Relaxed surfaces of CdMg4S5 (P63/mmc)

Miller indices refer to the conventional cell with roughly a = 3.7 Å, c = 31.2 Å. A slab's termination, or an adsorbate's site, needn't be the most stable one. Unless it was free, the lattice is the bulk crystal's, which may come from another functional.

A (1 1 -2 20) slab (18 Cd, 72 Mg and 90 S atoms), relaxed in r2SCAN+rVV10 with the first 60 atoms held:
180
Lattice="6.36 0 0 0 48.0729 0 0 0 24.0428" pbc="T T F"
S 5.3 4.727 10.745
S 1.06 28.763 10.745
Mg 0 2.359 10.788
Cd 0 7.208 10.836
S 1.06 19.226 10.836
Mg 0 21.615 10.819
S 5.3 24.004 10.801
Mg 0 26.396 10.788
Cd 0 31.244 10.836
S 5.3 43.263 10.836
Mg 0 45.652 10.819
S 1.06 48.04 10.801
S 1.06 9.689 10.928
Mg 0 12.057 10.885
S 5.3 14.449 10.872
Mg 0 16.837 10.854
S 5.3 33.725 10.928
Mg 0 36.093 10.885
S 1.06 38.485 10.872
Mg 0 40.874 10.854
S 2.12 3.325 11.93
S 4.24 27.361 11.93
Mg 3.18 0.957 11.972
Cd 3.18 5.806 12.021
Mg 3.18 15.435 12.039
S 4.24 17.824 12.021
Mg 3.18 20.213 12.004
S 2.12 22.601 11.986
Mg 3.18 24.993 11.972
Cd 3.18 29.842 12.021
Mg 3.18 39.471 12.039
S 2.12 41.86 12.021
Mg 3.18 44.249 12.004
S 4.24 46.638 11.986
S 4.24 8.287 12.113
Mg 3.18 10.654 12.07
S 2.12 13.046 12.057
S 2.12 32.323 12.113
Mg 3.18 34.691 12.07
S 4.24 37.083 12.057
S 5.3 1.922 13.115
S 1.06 25.959 13.115
Cd 0 4.403 13.206
S 5.3 11.644 13.242
Mg 0 14.032 13.224
S 1.06 16.421 13.206
Mg 0 18.81 13.189
S 5.3 21.199 13.171
Mg 0 23.591 13.157
Cd 0 28.44 13.206
S 1.06 35.68 13.242
Mg 0 38.069 13.224
S 5.3 40.458 13.206
Mg 0 42.847 13.189
S 1.06 45.235 13.171
Mg 0 47.627 13.157
S 1.06 6.884 13.298
Mg 0 9.252 13.255
S 5.3 30.921 13.298
Mg 0 33.288 13.255
S 2.363 9.172 7.095
S 3.997 33.209 7.095
S 4.071 4.256 7.199
S 4.093 14.021 7.229
S 4.04 23.481 7.231
S 2.289 28.293 7.199
S 2.267 38.057 7.229
S 2.32 47.517 7.231
S 2.305 18.717 7.261
S 4.055 42.754 7.261
Cd 3.166 11.585 7.36
Cd 3.194 35.621 7.36
Mg 3.07 1.807 7.49
Mg 3.348 6.63 7.463
Mg 3.28 16.343 7.537
Mg 3.059 21.073 7.524
Mg 3.29 25.843 7.49
Mg 3.012 30.666 7.463
Mg 3.08 40.379 7.537
Mg 3.301 45.109 7.524
S 5.414 7.577 8.323
S 0.946 31.613 8.323
S 0.999 2.732 8.409
Mg 6.156 4.959 8.419
Cd 0.231 9.917 8.399
S 0.981 21.989 8.447
S 5.361 26.768 8.409
Mg 0.204 28.995 8.419
Cd 6.129 33.953 8.399
S 5.379 46.025 8.447
Mg 0.25 0.165 8.467
S 0.979 12.509 8.489
Mg 6.128 14.701 8.538
S 5.367 17.229 8.486
Mg 0.237 19.438 8.504
Mg 6.11 24.201 8.467
S 5.381 36.546 8.489
Mg 0.232 38.738 8.538
S 0.993 41.265 8.486
Mg 6.123 43.475 8.504
S 2.039 6.157 9.499
S 4.321 30.193 9.499
S 4.313 1.377 9.594
Mg 3.114 3.826 9.574
Cd 3.261 8.721 9.59
Mg 3.105 13.501 9.648
S 4.301 20.634 9.639
Mg 3.101 23.067 9.619
S 2.047 25.413 9.594
Mg 3.246 27.863 9.574
Cd 3.099 32.758 9.59
Mg 3.255 37.538 9.648
S 2.059 44.67 9.639
Mg 3.259 47.104 9.619
S 4.303 11.144 9.727
S 2.062 15.861 9.664
Mg 3.25 18.294 9.655
S 2.057 35.181 9.727
S 4.298 39.898 9.664
Mg 3.11 42.33 9.655
S 2.057 0.467 14.316
S 4.303 24.503 14.316
S 2.047 10.234 14.448
Mg 3.101 12.58 14.424
S 4.301 15.014 14.404
Mg 3.25 17.354 14.387
S 2.062 19.786 14.379
Mg 3.105 22.146 14.395
S 4.313 34.271 14.448
Mg 3.259 36.617 14.424
S 2.059 39.05 14.404
Mg 3.11 41.39 14.387
S 4.298 43.823 14.379
Mg 3.255 46.183 14.395
Cd 3.099 2.89 14.453
S 4.321 5.454 14.544
Mg 3.246 7.785 14.469
Cd 3.261 26.926 14.453
S 2.039 29.491 14.544
Mg 3.114 31.821 14.469
Mg 0.237 16.209 15.539
Mg 6.128 20.946 15.505
Mg 6.123 40.246 15.539
Mg 0.232 44.983 15.505
Cd 6.129 1.694 15.643
Mg 0.204 6.652 15.624
S 5.361 8.879 15.633
Mg 6.11 11.446 15.576
S 0.981 13.659 15.595
S 5.367 18.419 15.557
S 0.979 23.138 15.554
Cd 0.231 25.731 15.643
Mg 6.156 30.689 15.624
S 0.999 32.916 15.633
Mg 0.25 35.483 15.576
S 5.379 37.695 15.595
S 0.993 42.455 15.557
S 5.381 47.175 15.554
S 0.946 4.034 15.72
S 5.414 28.071 15.72
Mg 3.059 14.575 16.519
Mg 3.28 19.305 16.506
Mg 3.301 38.611 16.519
Mg 3.08 43.341 16.506
Mg 3.012 4.981 16.58
Mg 3.29 9.805 16.553
Mg 3.348 29.018 16.58
Mg 3.07 33.841 16.553
Cd 3.194 0.026 16.682
Cd 3.166 24.063 16.682
S 2.289 7.355 16.844
S 4.04 12.167 16.812
S 2.305 16.93 16.781
S 4.093 21.627 16.814
S 4.071 31.391 16.844
S 2.32 36.203 16.812
S 4.055 40.967 16.781
S 2.267 45.663 16.814
S 3.997 2.439 16.948
S 2.363 26.475 16.948

A (10-10) slab (8 Cd, 32 Mg and 40 S atoms), relaxed in r2SCAN+rVV10:
80
Lattice="3.672 0 0 0 31.027 0 0 0 26.04" pbc="T T F"
S 0 17.209 7.141
S 0 29.332 7.141
S 0 4.711 7.256
S 0 10.803 7.256
S 0 23.27 7.338
Cd 1.836 15.648 8.129
Cd 1.836 30.893 8.129
Mg 1.836 3.294 8.255
Mg 1.836 6.085 8.316
Mg 1.836 9.429 8.316
Mg 1.836 12.219 8.255
Mg 1.836 18.52 8.338
Mg 1.836 28.021 8.338
Mg 1.836 21.876 8.37
Mg 1.836 24.665 8.37
S 0 1.622 9.085
S 0 13.891 9.085
S 0 7.757 9.188
S 0 20.194 9.22
S 0 26.347 9.22
S 1.836 4.676 10.451
S 1.836 10.838 10.451
S 1.836 17.178 10.469
S 1.836 23.27 10.529
S 1.836 29.363 10.469
Cd 0 0.029 11.363
Mg 0 3.148 11.401
Mg 0 6.224 11.412
Mg 0 9.29 11.412
Mg 0 12.366 11.401
Cd 0 15.484 11.363
Mg 0 18.667 11.461
Mg 0 21.73 11.472
Mg 0 24.811 11.472
Mg 0 27.874 11.461
S 1.836 1.658 12.422
S 1.836 7.757 12.415
S 1.836 13.855 12.422
S 1.836 20.207 12.479
S 1.836 26.333 12.479
S 0 4.694 13.561
S 0 10.82 13.561
S 0 17.172 13.618
S 0 23.27 13.625
S 0 29.369 13.618
Mg 1.836 3.153 14.579
Mg 1.836 6.216 14.568
Mg 1.836 9.297 14.568
Mg 1.836 12.36 14.579
Mg 1.836 18.661 14.639
Mg 1.836 21.737 14.628
Mg 1.836 24.803 14.628
Mg 1.836 27.879 14.639
Cd 1.836 15.543 14.677
Cd 1.836 30.998 14.677
S 0 7.757 15.511
S 0 1.664 15.571
S 0 13.849 15.571
S 0 20.189 15.589
S 0 26.351 15.589
S 1.836 4.68 16.82
S 1.836 10.833 16.82
S 1.836 23.27 16.852
S 1.836 17.136 16.955
S 1.836 29.405 16.955
Mg 0 3.006 17.702
Mg 0 6.362 17.67
Mg 0 9.151 17.67
Mg 0 12.507 17.702
Mg 0 21.598 17.724
Mg 0 24.942 17.724
Mg 0 18.808 17.785
Mg 0 27.733 17.785
Cd 0 0.134 17.911
Cd 0 15.379 17.911
S 1.836 7.757 18.702
S 1.836 20.224 18.784
S 1.836 26.316 18.784
S 1.836 1.695 18.899
S 1.836 13.818 18.899

A (1 0 -1 10) slab (10 Cd, 40 Mg and 50 S atoms), relaxed in r2SCAN+rVV10:
100
Lattice="3.672 0 0 0 44.4288 0 0 0 24.1748" pbc="T T F"
S 1.836 8.883 7.186
S 1.836 17.874 7.325
S 1.836 26.652 7.283
S 1.836 35.686 7.307
S 1.836 44.378 7.403
Cd 0 10.687 7.549
Mg 0 28.273 7.627
Mg 0 19.513 7.715
S 1.836 30.52 7.738
Cd 1.836 33.111 7.69
Mg 0 1.589 7.769
S 1.836 12.864 7.849
Mg 0 37.308 7.755
S 1.836 3.708 7.93
Mg 1.836 6.247 7.863
Mg 1.836 15.389 7.868
S 1.836 21.613 7.91
Mg 1.836 24.126 7.892
S 1.836 39.37 7.978
Mg 1.836 41.891 7.977
S 0 6.577 9.406
S 0 15.66 9.497
S 0 24.463 9.498
S 0 33.464 9.571
S 0 42.197 9.596
Mg 0 13.056 9.725
Cd 0 30.772 9.707
Mg 0 3.982 9.788
Cd 1.836 8.671 9.776
Mg 0 21.856 9.789
Mg 1.836 26.372 9.83
Mg 1.836 17.579 9.852
Mg 1.836 35.289 9.855
Mg 0 39.599 9.866
Mg 1.836 44.112 9.933
S 0 28.148 10.156
S 0 1.467 10.321
S 0 10.572 10.266
S 0 19.342 10.262
S 0 37.08 10.297
S 1.836 4.349 11.72
S 1.836 13.405 11.679
S 1.836 22.203 11.696
S 1.836 31.165 11.79
S 1.836 39.945 11.771
Mg 1.836 10.816 12.035
Mg 0 15.215 12.036
Mg 1.836 1.747 12.14
Cd 0 6.282 12.087
Mg 1.836 19.64 12.074
Mg 0 24.021 12.081
Cd 1.836 28.496 12.087
Mg 0 32.971 12.094
Mg 1.836 37.352 12.101
Mg 0 41.777 12.139
S 1.836 17.047 12.404
S 1.836 25.827 12.385
S 1.836 8.214 12.455
S 1.836 34.789 12.478
S 1.836 43.587 12.496
S 0 1.992 13.909
S 0 11.096 13.854
S 0 19.912 13.878
S 0 37.65 13.912
S 0 28.844 14.019
Mg 1.836 12.88 14.242
Mg 0 17.393 14.309
Mg 1.836 21.704 14.32
Mg 1.836 30.621 14.345
Mg 1.836 39.414 14.323
Cd 1.836 3.892 14.399
Mg 0 8.582 14.386
Mg 0 35.137 14.386
Mg 0 43.936 14.45
Cd 0 26.221 14.468
S 0 14.795 14.579
S 0 23.528 14.604
S 0 32.53 14.677
S 0 41.332 14.678
S 0 5.987 14.769
S 1.836 8.855 16.245
Mg 1.836 15.101 16.197
S 1.836 17.622 16.197
Mg 1.836 6.316 16.311
Mg 1.836 32.866 16.283
S 1.836 35.38 16.265
Mg 1.836 41.603 16.307
S 1.836 44.129 16.326
Mg 0 10.974 16.406
Mg 0 19.684 16.42
S 1.836 26.472 16.437
Cd 1.836 23.881 16.485
Mg 0 28.719 16.548
Mg 0 37.48 16.46
Cd 0 1.876 16.626
S 1.836 12.614 16.772
S 1.836 39.119 16.85
S 1.836 21.306 16.868
S 1.836 30.34 16.891
S 1.836 3.681 16.989

A (11-20) slab (12 Cd, 48 Mg and 60 S atoms), relaxed in r2SCAN+rVV10 with the first 40 atoms held:
120
Lattice="6.36 0 0 0 31.027 0 0 0 23.5599" pbc="T T F"
Cd 0 0 10.862
S 2.12 1.671 10.862
Mg 0 3.167 10.862
S 4.24 4.7 10.862
Mg 0 6.228 10.862
S 2.12 7.757 10.862
Mg 0 9.285 10.862
S 4.24 10.813 10.862
Mg 0 12.347 10.862
S 2.12 13.842 10.862
Cd 0 15.514 10.862
S 4.24 17.185 10.862
Mg 0 18.68 10.862
S 2.12 20.214 10.862
Mg 0 21.742 10.862
S 4.24 23.27 10.862
Mg 0 24.799 10.862
S 2.12 26.327 10.862
Mg 0 27.86 10.862
S 4.24 29.356 10.862
Cd 3.18 0 12.698
S 5.3 1.671 12.698
Mg 3.18 3.167 12.698
S 1.06 4.7 12.698
Mg 3.18 6.228 12.698
S 5.3 7.757 12.698
Mg 3.18 9.285 12.698
S 1.06 10.813 12.698
Mg 3.18 12.347 12.698
S 5.3 13.842 12.698
Cd 3.18 15.514 12.698
S 1.06 17.185 12.698
Mg 3.18 18.68 12.698
S 5.3 20.214 12.698
Mg 3.18 21.742 12.698
S 1.06 23.27 12.698
Mg 3.18 24.799 12.698
S 5.3 26.327 12.698
Mg 3.18 27.86 12.698
S 1.06 29.356 12.698
S 1.851 1.636 6.899
S 1.851 13.877 6.899
S 4.509 17.15 6.899
S 4.509 29.391 6.899
S 4.477 4.687 7.11
S 1.86 7.757 7.107
S 4.477 10.827 7.11
S 1.883 20.2 7.11
S 4.5 23.27 7.107
S 1.883 26.34 7.11
Cd 0 0 7.22
Cd 0 15.514 7.22
Mg 6.339 3.131 7.509
Mg 6.352 6.216 7.541
Mg 6.352 9.297 7.541
Mg 6.339 12.382 7.509
Mg 0.021 18.645 7.509
Mg 0.008 21.73 7.541
Mg 0.008 24.811 7.541
Mg 0.021 27.896 7.509
Cd 3.18 0 8.605
Cd 3.18 15.514 8.605
Mg 3.172 6.221 8.855
Mg 3.172 9.292 8.855
Mg 3.188 21.735 8.855
Mg 3.188 24.806 8.855
S 5.197 1.623 9.046
Mg 3.21 3.154 8.959
Mg 3.21 12.36 8.959
S 5.197 13.891 9.046
S 1.163 17.136 9.046
Mg 3.15 18.667 8.959
Mg 3.15 27.873 8.959
S 1.163 29.404 9.046
S 1.156 4.667 9.065
S 5.203 7.757 9.085
S 1.156 10.847 9.065
S 5.204 20.18 9.065
S 1.157 23.27 9.085
S 5.204 26.36 9.065
S 2.017 1.623 14.514
S 4.336 4.667 14.495
S 2.023 7.757 14.474
S 4.336 10.847 14.495
S 2.017 13.891 14.514
S 4.343 17.136 14.514
S 2.024 20.18 14.495
S 4.337 23.27 14.474
S 2.024 26.36 14.495
S 4.343 29.404 14.514
Mg 0.03 3.154 14.601
Mg 0.03 12.36 14.601
Mg 6.33 18.667 14.601
Mg 6.33 27.873 14.601
Mg 6.352 6.221 14.705
Mg 6.352 9.292 14.705
Mg 0.008 21.735 14.705
Mg 0.008 24.806 14.705
Cd 0 0 14.954
Cd 0 15.514 14.954
Mg 3.172 6.216 16.019
Mg 3.172 9.297 16.019
Mg 3.188 21.73 16.019
Mg 3.188 24.811 16.019
Mg 3.159 3.131 16.051
Mg 3.159 12.382 16.051
Mg 3.201 18.645 16.051
Mg 3.201 27.896 16.051
Cd 3.18 0 16.34
Cd 3.18 15.514 16.34
S 1.297 4.687 16.45
S 1.297 10.827 16.45
S 5.063 20.2 16.45
S 5.063 26.34 16.45
S 5.04 7.757 16.453
S 1.32 23.27 16.453
S 5.031 1.636 16.661
S 5.031 13.877 16.661
S 1.329 17.15 16.661
S 1.329 29.391 16.661
